Relaxed surfaces of AuLiZn4Si4F30 (P-1)

Miller indices refer to the conventional cell with roughly a = 8.6 Å, b = 8.4 Å, c = 7.0 Å, alpha = 113.3°, beta = 109.2°, gamma = 80.5°. A slab's termination, or an adsorbate's site, needn't be the most stable one. Unless it was free, the lattice is the bulk crystal's, which may come from another functional.

A (120) slab (3 Au, 90 F, 3 Li, 12 Si and 12 Zn atoms), relaxed in r2SCAN+rVV10:
120
Lattice="7.0066 0 0 2.222 17.5711 0 0 0 24.7002" pbc="T T F"
F 0.383 0.648 7.001
F 3.501 4.047 7.228
F 2.995 10.984 7.205
F 6.294 14.486 7.188
F 6.768 7.687 7.337
F 7.476 17.101 8.096
F 3.17 8.842 8.245
F 2.838 15.815 8.189
F 6.982 5.508 8.318
F 8.071 10.089 8.289
F 3.663 1.935 8.374
F 1.556 3.158 8.385
F 4.893 6.684 8.442
F 6.457 12.434 8.369
F 4.368 13.637 8.372
Si 3.231 3.493 8.713
Si 2.711 10.439 8.697
Si 6.007 14.084 8.717
Au 9.216 17.553 8.715
Si 6.505 7.088 8.809
Zn 6.249 10.528 8.802
Li 3.584 0.024 8.97
Zn 6.79 3.704 9.015
Zn 3.024 7.022 8.988
Zn 2.541 13.908 8.964
F 4.355 10.799 9.136
F 6.342 1.712 9.227
F 4.857 3.892 9.219
F 2.727 5.089 9.223
F 2.207 12.016 9.206
F 7.666 14.388 9.161
F 5.545 15.614 9.173
F 1.719 0.449 9.341
F 1.108 7.396 9.296
F 6.004 8.625 9.394
F 2.451 9.921 10.259
F 5.753 13.555 10.349
F 2.938 3.029 10.351
F 6.252 6.462 10.402
F 8.844 16.875 10.499
F 6.943 11.069 10.662
F 4.084 0.401 10.76
F 3.616 7.377 10.829
F 3.051 14.42 10.789
F 7.341 3.846 10.882
F 4.783 9.819 11.68
F 6.513 15.844 11.814
F 4.394 16.995 11.844
F 0.504 1.677 11.895
F 5.425 2.862 11.89
F 3.787 5.26 11.902
F 1.688 6.393 11.887
F 7.205 8.596 11.852
F 3.206 12.275 11.86
F 8.116 13.444 11.851
Zn 3.486 3.296 12.241
Si 2.717 13.78 12.323
Zn 6.221 13.961 12.296
Si 5.99 17.397 12.268
Si 7.001 3.205 12.432
Zn 6.77 6.64 12.404
Si 3.267 6.822 12.377
Li 2.992 10.301 12.35
Au 6.495 10.301 12.35
Zn 2.498 17.305 12.459
F 5.344 0.168 12.81
F 3.258 1.353 12.805
F 4.875 7.158 12.849
F 2.779 8.326 12.841
F 5.786 12.006 12.849
F 4.297 14.209 12.813
F 2.198 15.341 12.798
F 1.59 3.606 12.857
F 6.478 4.758 12.886
F 8.208 10.782 13.021
F 5.65 16.755 13.818
F 6.685 2.63 13.94
F 2.934 6.181 13.911
F 2.368 13.224 13.871
F 6.048 9.533 14.038
F 4.147 3.726 14.202
F 0.824 0.002 14.349
F 6.739 14.14 14.299
F 7.238 7.046 14.351
F 3.533 10.681 14.442
F 6.987 11.977 15.307
F 2.043 2.581 15.359
F 4.877 13.206 15.404
F 4.427 1.318 15.473
F 7.446 4.988 15.528
F 5.325 6.214 15.539
F 3.777 8.585 15.495
F 3.257 15.513 15.478
F 8.134 16.709 15.481
F 1.629 9.803 15.564
Li 7.185 3.007 15.73
Zn 3.443 6.694 15.737
Zn 2.961 13.58 15.712
Zn 6.201 16.897 15.685
Zn 6.742 10.074 15.898
Si 6.486 13.514 15.891
Au 3.774 3.048 15.985
Si 6.984 6.517 15.983
Si 3.273 10.163 16.003
Si 2.754 17.108 15.988
F 7.106 1.095 16.326
F 1.616 6.964 16.328
F 6.534 8.167 16.331
F 8.098 13.918 16.258
F 4.428 17.444 16.315
F 4.92 10.513 16.411
F 6.009 15.093 16.382
F 3.147 4.787 16.512
F 2.814 11.759 16.455
F 5.515 3.5 16.604
F 6.222 12.915 17.363
F 6.697 6.115 17.512
F 2.989 9.617 17.495
F 2.483 16.554 17.473
F 3.379 2.382 17.7

A (2-10) slab (3 Au, 90 F, 3 Li, 12 Si and 12 Zn atoms), relaxed in r2SCAN+rVV10:
120
Lattice="7.0066 0 0 2.2153 17.6005 0 0 0 24.6828" pbc="T T F"
F 3.358 4.352 6.995
F 6.972 0.764 7.246
F 6.382 7.816 7.183
F 5.983 14.844 7.238
F 2.679 11.466 7.261
F 2.413 2.148 8.143
F 0.958 4.474 8.123
F 4.254 7.855 8.324
F 1.907 9.458 8.331
F 5.223 12.842 8.293
F 3.827 14.848 8.262
F 4.84 0.794 8.384
F 5.671 5.868 8.421
F 7.568 11.436 8.378
F 8.447 16.435 8.438
Au 2.696 3.96 8.711
Si 5.917 7.483 8.684
Si 2.191 11.098 8.749
Si 5.467 14.484 8.724
Si 6.505 0.523 8.767
Zn 1.964 14.587 8.798
Zn 5.703 11.057 8.949
Zn 3.03 0.384 9.008
Li 6.252 4.077 8.981
Zn 2.422 7.718 9.002
F 6.135 9.155 9.136
F 6.725 2.113 9.207
F 7.56 7.178 9.193
F 3.779 10.66 9.236
F 7.107 14.122 9.21
F 5.69 16.125 9.214
F 1.109 0.084 9.257
F 4.431 3.429 9.285
F 2.978 5.769 9.276
F 2.428 12.711 9.275
F 5.441 7.252 10.33
F 4.971 14.162 10.275
F 6.009 0.177 10.401
F 1.697 10.72 10.363
F 2.028 3.587 10.499
F 2.496 15.253 10.666
F 3.29 1.149 10.799
F 6.503 4.658 10.753
F 6.03 11.657 10.794
F 2.827 8.117 10.87
F 8.358 13.028 11.731
F 7.006 15.39 11.731
F 5.673 2.683 11.806
F 4.347 4.675 11.83
F 5.214 9.682 11.844
F 1.147 1.154 11.889
F 1.997 6.122 11.895
F 7.691 8.141 11.897
F 3.871 11.651 11.882
F 4.699 16.744 11.861
Zn 5.734 7.778 12.228
Si 2.728 0.707 12.341
Zn 6.215 0.862 12.315
Si 5.952 4.297 12.254
Si 5.472 11.302 12.341
Li 5.207 14.805 12.341
Au 8.711 14.805 12.341
Si 2.247 7.712 12.429
Zn 1.985 11.147 12.368
Zn 2.466 4.231 12.455
F 4.329 0.358 12.8
F 2.985 2.327 12.839
F 0.508 3.868 12.786
F 6.203 5.887 12.788
F 7.053 10.855 12.794
F 5.715 12.866 12.821
F 3.852 7.334 12.853
F 2.527 9.326 12.877
F 3.409 14.22 12.952
F 9.063 16.582 12.952
F 5.373 3.892 13.813
F 2.169 0.352 13.888
F 1.697 7.351 13.93
F 4.91 10.86 13.884
F 7.919 14.357 14.017
F 6.171 8.422 14.183
F 6.503 1.289 14.319
F 2.19 11.832 14.282
F 2.759 4.757 14.353
F 5.444 15.448 14.407
F 4.421 1.349 15.447
F 5.221 6.24 15.406
F 3.769 8.581 15.398
F 7.091 11.925 15.426
F 7.987 16.899 15.407
F 2.064 2.855 15.547
F 0.639 4.832 15.49
F 1.475 9.896 15.475
F 4.725 13.485 15.468
F 3.308 15.488 15.473
Zn 2.496 0.952 15.734
Zn 5.778 4.292 15.681
Li 1.948 7.932 15.701
Zn 5.17 11.626 15.674
Si 6.008 0.911 15.934
Si 1.695 11.487 15.916
Zn 8.451 15.023 15.884
Si 2.282 4.526 15.999
Au 5.503 8.049 15.972
Si 4.948 15.126 15.959
F 1.968 13.175 16.245
F 0.632 0.574 16.305
F 2.529 6.141 16.262
F 3.36 11.215 16.299
F 6.292 2.551 16.351
F 3.946 4.154 16.359
F 6.588 14.762 16.421
F 5.192 16.768 16.39
F 5.786 9.862 16.54
F 7.242 7.535 16.56
F 5.52 0.543 17.422
F 8.235 11.246 17.436
F 4.432 14.766 17.445
F 1.818 4.193 17.5
F 4.842 7.657 17.688

A (11-2) slab (3 Au, 90 F, 3 Li, 12 Si and 12 Zn atoms), relaxed in r2SCAN+rVV10 with the first 50 atoms held:
120
Lattice="10.895 0 0 -0.6611 11.3839 0 0 0 24.5883" pbc="T T F"
F 7.262 0.419 10.352
F 0.636 2.697 10.376
F 9.012 7.222 10.405
F 2.374 9.479 10.43
F 4.659 4.793 10.506
F 0.29 11.361 10.596
F 4.974 2.073 10.726
F 2.575 6.675 10.672
F 6.831 8.932 10.698
F 9.243 4.351 10.75
F -0.216 8.938 11.749
F 8.757 10.869 11.665
F 2.133 4.618 11.807
F 0.511 6.359 11.829
F 6.382 6.851 11.85
F 4.749 8.586 11.816
F 4.544 0.044 11.885
F 2.869 1.77 11.869
F 8.765 2.265 11.876
F 7.138 4.033 11.891
Zn 7.756 0.554 12.294
Si 4.508 1.707 12.319
Zn 1.247 2.931 12.277
Si 8.724 3.903 12.314
Li 5.446 5.078 12.294
Si 2.167 6.252 12.274
Zn 9.645 7.224 12.311
Si 6.384 8.448 12.269
Zn 3.135 9.601 12.295
Au -0.332 10.77 12.294
F 4.509 3.305 12.738
F 3.753 6.122 12.698
F 2.126 7.89 12.713
F 8.023 8.385 12.72
F 6.347 10.112 12.703
F 0.212 1.217 12.839
F 6.143 1.569 12.772
F 10.38 3.796 12.759
F 8.758 5.538 12.781
F 1.473 10.67 12.923
F 1.648 5.804 13.838
F 4.06 1.223 13.891
F 8.317 3.48 13.916
F 5.917 8.082 13.862
F 9.94 10.178 13.992
F 6.233 5.362 14.082
F 8.517 0.676 14.158
F 1.879 2.933 14.184
F 10.256 7.458 14.212
F 3.629 9.736 14.236
F 5.716 5.847 6.99
F 8.059 1.33 7.216
F 1.538 3.431 7.236
F 9.735 7.947 7.223
F 3.171 10.225 7.264
F 5.187 3.487 8.138
F 3.348 5.495 8.121
F 10.304 3.174 8.321
F 6.922 10.589 8.253
F 6.014 0.99 8.396
F 1.016 1.386 8.405
F 9.285 5.939 8.393
F 7.657 7.741 8.435
F 2.659 8.158 8.39
F 1.084 9.991 8.466
Si 7.722 0.863 8.722
Si 1.073 3 8.722
Au 5.167 5.321 8.722
Si 9.356 7.666 8.761
Si 2.694 9.845 8.759
Li -0.549 11.027 8.803
Zn 4.314 1.782 8.922
Zn 8.743 4.136 8.898
Zn 1.75 6.491 8.915
Zn 6.162 8.938 8.887
F 9.303 0.642 9.15
F 2.733 2.903 9.231
F 1.039 4.696 9.195
F 5.131 7.161 9.249
F 0.113 7.44 9.192
F 9.394 9.261 9.208
F 4.39 9.656 9.215
F 3.45 0.106 9.264
F 7.696 2.515 9.254
F 6.989 5.144 9.271
F 5.76 2.995 15.339
F 3.903 5.011 15.317
F 3.195 7.64 15.334
F 7.442 10.05 15.324
F 6.502 0.5 15.373
F 1.498 0.894 15.38
F -0.116 2.715 15.396
F 9.852 5.459 15.394
F 8.158 7.252 15.358
F 1.589 9.513 15.438
Zn 4.73 1.217 15.701
Zn 9.141 3.664 15.673
Zn 2.149 6.02 15.69
Zn 6.577 8.374 15.666
Si 8.197 0.31 15.829
Si 1.535 2.489 15.828
Li -0.116 10.513 15.786
Au 5.724 4.834 15.867
Si 9.818 7.156 15.866
Si 3.169 9.292 15.866
F 9.807 0.164 16.123
F 8.232 1.997 16.198
F 3.235 2.414 16.153
F 1.607 4.217 16.196
F 9.875 8.77 16.183
F 4.878 9.166 16.192
F 0.588 6.982 16.268
F 3.309 10.95 16.335
F 7.543 4.66 16.467
F 5.704 6.669 16.45
F 7.059 11.315 17.324
F 1.157 2.208 17.365
F 9.353 6.724 17.352
F 2.832 8.825 17.372
F 5.176 4.308 17.598

A (010) slab (2 Au, 60 F, 2 Li, 8 Si and 8 Zn atoms), relaxed in r2SCAN+rVV10 with the first 42 atoms held:
80
Lattice="7.0066 0 0 2.7332 8.0741 0 0 0 30.43" pbc="T T F"
Si 6.513 6.396 11.406
Zn 3.018 6.259 11.516
F 0.513 0.186 11.815
F 7.273 2.578 11.762
F 8.098 6.526 12.017
F 5.404 1.222 12.321
F 5.982 7.562 12.524
F 6.229 5.169 12.577
Zn 3.478 1.489 12.823
Si 6.989 1.352 12.933
F 3.592 5.759 13.325
F 3.798 3.39 13.428
F 1.578 1.58 13.474
F 1.698 4.395 13.89
F 6.45 2.568 13.995
F 6.712 0.201 14.084
Zn 6.761 4.468 14.39
Si 3.269 4.6 14.527
F 4.139 1.084 14.753
F 7.215 6.454 14.776
F 4.881 4.747 15.066
F 4.783 7.556 15.183
F 2.761 5.779 15.559
F 2.978 3.389 15.678
Li 2.992 7.748 15.991
Au 6.495 7.748 15.991
F 7.28 4.033 16.304
F 7.496 1.643 16.422
F 8.208 7.94 16.798
F 5.377 2.674 16.915
F 3.043 0.967 17.205
F 6.119 6.338 17.229
Si 6.989 2.822 17.454
Zn 3.497 2.954 17.591
F 3.546 7.221 17.897
F 3.808 4.854 17.986
F 1.553 3.027 18.091
F 8.68 5.841 18.507
F 6.459 4.032 18.553
F 6.666 1.663 18.656
Si 3.269 6.069 19.048
Zn 6.78 5.932 19.159
F 7.312 1.278 6.882
F 3.311 6.709 7.049
F 7.929 7.843 7.585
Au 9.724 8.055 8.21
Li 3.666 0.279 8.654
F 3.711 2.088 8.72
F 3.528 4.463 8.75
F 1.758 0.172 8.87
F 1.586 3.097 9.288
F 6.339 1.392 9.392
F 2.377 6.753 9.605
Si 3.24 3.268 9.788
Zn 6.774 3.25 10.017
F 7.019 5.186 10.302
F 6.808 7.557 10.268
F 4.86 3.377 10.424
F 4.927 6.201 10.861
F 2.961 2.027 10.967
F 2.714 4.361 11.004
F 6.984 7.936 19.342
F 3.974 2.244 19.489
F 4.844 6.173 19.662
F 2.121 0.874 20.002
F 2.959 4.842 20.195
F 2.754 7.224 20.189
Zn 7.219 1.15 20.454
Si 3.737 0.908 20.581
F 7.572 2.999 20.993
F 7.327 5.306 20.962
F 5.354 1.121 21.098
F 5.406 4.019 21.649
F 6.2 7.768 21.594
F 3.251 2.05 21.768
Zn 3.518 3.952 21.817
Si 7.104 4.163 22.233
F 1.818 4.33 22.617
F 6.906 2.906 23.226
F 6.694 5.313 23.264

A (100) slab (2 Au, 60 F, 2 Li, 8 Si and 8 Zn atoms), relaxed in r2SCAN+rVV10 with the first 44 atoms held:
80
Lattice="7.0066 0 0 -3.2444 7.6495 0 0 0 31.3763" pbc="T T F"
F 2.147 6.854 11.504
Si 0.536 6.321 11.674
Zn 4.028 6.19 11.811
F -1.036 5.693 11.906
F -0.036 2.719 12.07
F 0.784 0.471 12.164
F 0.245 7.522 12.835
F 1.065 5.275 12.929
F 2.065 2.3 13.094
Zn 4.008 1.804 13.188
Si 0.493 1.673 13.326
F 5.888 1.14 13.496
F 3.716 5.877 13.726
F 4.54 3.645 13.811
F 0.17 2.923 14.432
F 1.001 0.691 14.547
F -1.155 5.398 14.735
Zn 0.744 4.751 14.854
Si 4.256 4.867 14.986
F 2.671 4.262 15.143
F 3.554 1.502 15.189
F 1.405 6.697 15.177
F 3.979 6.067 16.088
F 4.787 3.8 16.2
F 5.986 1.143 16.307
Li 0.77 0.344 16.533
Au 4.273 0.344 16.533
F -0.683 7.195 16.759
F 0.516 4.538 16.866
F 1.324 2.271 16.978
F 3.897 1.641 17.889
F 2.631 4.076 17.923
F 1.748 6.835 17.877
Si 1.047 3.471 18.08
Zn 4.558 3.587 18.212
F -0.549 2.94 18.33
F -2.705 7.646 18.519
F -1.875 5.415 18.634
F 1.586 2.461 19.34
F 0.762 4.693 19.255
F -0.586 7.198 19.57
Si -2.197 6.665 19.74
Zn 1.295 6.534 19.878
F 3.238 6.038 19.972
F 6.565 1.016 6.82
F 4.233 6.191 7.107
F 1.904 0.57 8.031
Au -3.133 7.61 8.277
F 2.073 7.007 8.497
Li 3.657 0.283 8.78
F 4.1 2.026 8.895
F 3.271 4.279 8.892
F -0.248 1.445 9.496
F -2.548 6.57 9.809
F -1.566 3.777 9.868
Si 3.797 3.23 9.993
F 2.178 2.62 10.231
Zn 0.301 3.214 10.225
F 0.84 5.079 10.537
F 0.027 7.31 10.461
F 4.31 2.151 11.25
F 3.528 4.351 11.27
F 5.043 0.811 20.129
F 4.263 3.059 20.181
F 0.768 0.203 20.929
F -1.648 5.624 20.978
Zn 1.281 2.125 21.24
F -0.658 2.591 21.194
Si 4.771 1.918 21.387
F 3.134 1.42 21.523
F 1.012 6.102 21.783
F 1.662 3.886 21.96
F 5.297 0.891 22.5
F 4.424 3.105 22.57
Zn 4.889 4.951 22.735
F 3.123 5.621 22.916
F -0.302 4.689 23.248
Si 1.415 5.157 23.172
F 1.158 6.403 24.137
F 1.818 4.077 24.291

A (100) slab (2 Au, 60 F, 2 Li, 8 Si and 8 Zn atoms), relaxed in r2SCAN+rVV10 with the first 34 atoms held:
80
Lattice="7.0066 0 0 -3.2444 7.6495 0 0 0 29.6825" pbc="T T F"
F 4.057 1.927 11.253
F -0.376 1.297 12.164
F 5.365 3.732 12.198
F -2.525 6.491 12.152
Si 3.78 3.126 12.354
Zn 0.285 3.243 12.487
F 2.184 2.595 12.605
F 0.028 7.302 12.794
F 0.859 5.071 12.909
F 3.496 4.349 13.53
F 4.319 2.117 13.614
F 2.147 6.854 13.845
Si 0.536 6.321 14.015
F -1.036 5.693 14.247
Zn 4.028 6.19 14.153
F -0.036 2.719 14.411
F 0.784 0.471 14.506
F 0.245 7.522 15.177
F 1.065 5.275 15.271
F 2.065 2.3 15.435
Zn 4.008 1.804 15.529
Si 0.493 1.673 15.667
F 5.888 1.14 15.837
F 3.716 5.877 16.068
F 4.54 3.645 16.153
F 0.17 2.923 16.774
F 1.001 0.691 16.889
F -1.155 5.398 17.077
Zn 0.744 4.751 17.196
Si 4.256 4.867 17.328
F 3.554 1.502 17.53
F 2.671 4.262 17.485
F 1.405 6.697 17.518
F 3.979 6.067 18.429
F 2.305 1.606 6.754
F 3.846 7.446 6.939
F 4.964 1.77 6.95
F 3.656 3.597 7.332
Zn 0.012 1.461 7.471
Si 3.525 1.943 7.72
F -0.572 5.432 7.926
F 0.292 3.21 8.073
F 3.743 0.536 8.493
F 1.575 5.053 8.945
F 2.818 2.528 9.103
Zn 3.446 4.492 9.168
Si -0.06 4.579 9.186
F -1.634 3.898 9.412
F 4.113 6.364 9.424
F 6.28 1.149 9.456
F -0.311 5.789 10.297
F 1.693 0.768 10.536
F 0.477 3.536 10.451
Li 0.223 7.624 10.85
Au 3.741 7.643 10.806
F 2.025 6.859 11.03
F 3.248 4.212 11.168
F 4.788 3.781 18.515
F 6.011 1.135 18.653
Li 0.806 0.369 18.833
Au 4.295 0.35 18.877
F -0.664 7.225 19.147
F 0.552 4.458 19.231
F 1.34 2.205 19.386
F 1.756 6.845 20.226
F 3.923 1.63 20.258
F 2.663 4.096 20.27
Si 1.089 3.415 20.496
Zn 4.589 3.502 20.514
F -1.789 5.466 20.579
F -0.546 2.94 20.738
F -2.714 7.458 21.189
F 0.737 4.783 21.61
F 1.601 2.561 21.756
Si -2.496 6.051 21.962
Zn 1.017 6.532 22.212
F 4.38 4.396 22.351
F 4.19 0.548 22.744
F 3.072 6.224 22.732
F -1.276 6.387 22.928

A (120) slab (5 Au, 150 F, 5 Li, 20 Si and 20 Zn atoms), relaxed in r2SCAN+rVV10 with the first 74 atoms held:
200
Lattice="7.0066 0 0 2.222 17.5711 0 0 0 31.7237" pbc="T T F"
Si 3.269 6.83 12.401
Zn 2.507 17.314 12.481
F 5.365 0.202 12.816
F 3.249 1.355 12.821
F 1.578 3.653 12.767
F 6.45 4.769 12.806
F 4.881 7.197 12.823
F 2.761 8.34 12.818
F 4.287 14.234 12.783
F 2.186 15.34 12.762
F 5.776 11.994 12.881
F 8.208 10.825 12.994
F 6.712 2.676 13.916
F 2.392 13.251 13.885
F 5.718 16.795 13.91
F 2.978 6.239 13.964
F 4.139 3.762 14.134
F 6.119 9.569 14.078
F 7.28 7.092 14.248
F 0.859 0.08 14.327
F 3.546 10.655 14.296
F 6.762 14.107 14.302
F 2.05 2.506 15.218
F 4.481 1.337 15.331
F 7.496 4.991 15.394
F 5.377 6.134 15.389
F 3.808 8.562 15.406
F 1.673 9.679 15.445
F 7.009 11.976 15.391
F 4.893 13.129 15.396
F 3.287 15.563 15.45
F 8.193 16.669 15.429
Zn 2.966 13.588 15.731
Si 6.989 6.502 15.811
Si 3.269 10.119 15.833
Zn 6.25 16.952 15.847
Au 3.762 3.03 15.862
Li 7.266 3.03 15.862
Zn 3.497 6.68 15.877
Si 6.478 13.513 15.89
Si 2.758 17.13 15.913
Zn 6.78 10.044 15.992
F 7.035 1.07 16.33
F 1.553 6.963 16.295
F 6.459 8.069 16.274
F 4.853 10.503 16.327
F 2.738 11.656 16.333
F 8.073 13.953 16.279
F 5.938 15.07 16.318
F 4.369 17.498 16.335
F 3.043 4.723 16.393
F 5.475 3.555 16.506
F 6.666 5.981 17.397
F 2.984 9.525 17.421
F 6.201 12.977 17.428
F 2.467 16.54 17.476
F 3.386 2.299 17.59
F 3.627 14.063 17.645
F 0.813 3.385 17.808
F 4.029 6.837 17.814
F 7.354 10.381 17.838
F 6.769 17.393 17.759
F 8.545 12.807 18.73
F 3.97 11.638 18.843
F 1.075 1.292 18.917
F 4.275 4.706 18.903
F 2.16 5.859 18.908
F 5.46 9.398 18.94
F 6.985 15.292 18.906
F 4.866 16.435 18.901
F 5.947 2.408 18.957
F 7.561 8.292 18.962
Zn 7.24 6.318 19.243
Si 6.477 16.803 19.323
F 0.366 0.631 7.015
F 3.484 4.005 7.17
F 2.978 10.964 7.202
F 6.283 14.483 7.204
F 6.761 7.673 7.296
F 7.464 17.086 8.117
F 2.828 15.8 8.198
F 3.641 1.902 8.34
F 1.535 3.132 8.331
F 6.956 5.489 8.271
F 3.149 8.826 8.251
F 8.053 10.074 8.291
F 4.873 6.673 8.396
F 6.446 12.423 8.375
F 4.36 13.622 8.381
Si 3.21 3.464 8.657
Si 2.693 10.423 8.695
Si 5.995 14.072 8.731
Au 9.206 17.536 8.732
Si 6.486 7.07 8.762
Zn 6.23 10.516 8.8
Zn 2.524 13.891 8.95
Li 3.574 0.004 9.009
Zn 6.768 3.679 8.957
Zn 3.012 7.001 8.988
F 4.336 10.782 9.136
F 6.328 1.693 9.238
F 4.833 3.865 9.168
F 2.711 5.062 9.166
F 2.192 12.001 9.2
F 7.653 14.374 9.175
F 5.532 15.599 9.196
F 1.086 7.366 9.27
F 1.708 0.428 9.366
F 5.987 8.603 9.357
F 2.911 3.007 10.299
F 2.432 9.913 10.261
F 6.222 6.438 10.353
F 5.745 13.539 10.363
F 8.841 16.864 10.518
F 6.903 11.061 10.657
F 4.061 0.368 10.801
F 7.3 3.827 10.821
F 3.596 7.352 10.825
F 3.033 14.399 10.771
F 4.789 9.793 11.699
F 7.212 8.61 11.829
F 0.507 1.681 11.878
F 5.408 2.841 11.875
F 3.791 5.261 11.939
F 1.693 6.374 11.919
F 3.211 12.273 11.867
F 8.113 13.42 11.866
F 6.533 15.837 11.89
F 4.407 16.96 11.932
Zn 3.463 3.278 12.167
Zn 6.752 6.646 12.313
Li 2.976 10.291 12.279
Si 2.713 13.779 12.315
Zn 6.217 13.946 12.308
Si 6.002 17.389 12.333
Si 6.989 3.212 12.392
Au 6.497 10.304 12.36
Si 0.535 2.849 19.332
Si 3.744 6.243 19.391
Zn 3.529 9.686 19.416
Si 7.033 9.853 19.409
Au 3.25 13.328 19.363
Li 6.771 13.341 19.444
Zn 2.994 16.986 19.41
Zn 4.061 2.782 19.557
F 3.733 0.8 19.785
F 2.117 3.22 19.849
F 7.018 4.38 19.846
F 5.34 6.672 19.792
F 3.214 7.795 19.834
F 8.054 17.258 19.805
F 1.633 10.212 19.857
F 6.536 11.359 19.856
F 2.535 15.022 19.895
F 4.958 13.839 20.025
F 7.231 2.234 20.902
F 3.464 5.693 20.923
F 6.15 16.28 20.899
F 6.714 9.233 20.953
F 2.844 12.571 21.067
F 0.905 6.768 21.206
F 4.614 3.054 21.424
F 4.002 10.093 21.361
F 3.525 17.194 21.37
F 7.314 13.719 21.463
F 5.817 5.632 22.358
F 3.759 15.029 22.367
F 1.197 4.368 22.485
F 4.214 8.033 22.527
F 2.093 9.258 22.549
F 7.555 11.631 22.524
F 8.661 16.267 22.454
F 4.813 0.999 22.558
F 2.692 2.195 22.556
F 5.411 12.85 22.587
Li 3.95 6.057 22.714
Zn 6.735 16.631 22.735
Zn 0.756 2.382 22.767
Zn 7.222 9.741 22.774
Zn 3.517 13.116 22.924
Au 7.547 6.096 22.992
Si 3.751 9.56 22.993
Si 7.053 13.209 23.029
Si 3.261 16.562 22.962
Si 4.314 2.597 23.066
F 5.386 10.01 23.343
F 3.301 11.209 23.349
F 4.874 16.959 23.328
F 5.989 2.929 23.393
F 3.883 4.159 23.383
F 8.7 13.558 23.432
F 0.568 0.572 23.453
F 6.919 7.832 23.526
F 6.598 14.806 23.472
F 2.283 6.546 23.607
F 2.986 15.959 24.428
F 3.463 9.149 24.52
F 6.769 12.668 24.522
F 4.04 2.056 24.554
F 7.158 5.43 24.708
